CdInAsTe (R3m)

This crystal was derived from CdInSbTe (R3m; itself a constructed crystal) by replacing Sb by As.

Method
VASP relaxed the cell in PBEsol, with PBE PAW potentials (As, Cd, In_d, Te), a 450 eV cutoff, Gaussian smearing of 0.02 eV. A copy was also relaxed with the hybrid HSE06 (VASP), the machine-learned potential SevenNet-0+D3(BJ) and r2SCAN (VASP).

Computing times, on virtual CPUs of a shared Intel Xeon server
Method | k-points | One run
PBEsol (VASP) | 8×8×8 | 66 s on 1 CPU
r2SCAN (VASP) | 8×8×8 | 2.6 min on 1 CPU
PBEsol0 (VASP) | 4×4×4 | 4 min on 16 CPUs
HSE06 (VASP) | 4×4×4 | 2 min on 12 CPUs
SevenNet-0+D3(BJ) | n/a | under 1 s on 1 CPU
One run is the wall time to compute the 4-atom cell from scratch, at fixed geometry with those k-points, plus any analysis of its bands, orbitals and charges, which differs between methods. Semilocal runs correct the energies, forces and stresses of PBEsol0 (VASP) and HSE06 (VASP) for a coarse k-mesh, and a single run's time leaves them out.

Spin-orbit coupling is left out of the properties listed below, though the crystal holds Te. The HSE06 k-mesh is coarse, which can put its gap about 0.1 eV off.

Structure
Trigonal, R3m (No. 160, hexagonal axes), with a = 4.417 Å, c = 22.084 Å
Cd 3a (0, 0, 0.0054)
In 3a (0, 0, 0.4918)
As 3a (0, 0, 0.1235)
Te 3a (0, 0, 0.6206)

Cd has 1 As at 2.61 and 3 Te at 2.79 Å; In has 3 As at 2.66 and 1 Te at 2.85 Å.

Stability
At 0 K, PBEsol finds no imaginary vibration at the zone centre.

Properties
Property | Method and value
Band gap (eV) | PBEsol gives 0.00, HSE06 gives 0.38, r2SCAN gives 0.00
Formation energy (eV/atom) | PBEsol gives −0.251, HSE06 gives −0.434, SevenNet-0+D3(BJ) gives −0.228, r2SCAN gives −0.435
Volume per atom (Å³) | PBEsol gives 31.09, HSE06 gives 31.54, SevenNet-0+D3(BJ) gives 31.45, r2SCAN gives 31.68
Bulk modulus (GPa) | PBEsol gives 47, SevenNet-0+D3(BJ) gives 42, r2SCAN gives 48
Harmonic-mean electron mass (m_e) | HSE06 gives 0.032
Harmonic-mean hole mass (m_e) | HSE06 gives 0.09

It has no band gap in PBEsol. The hybrid PBEsol0 in the program VASP disagrees on the band gap, giving 1.07 eV.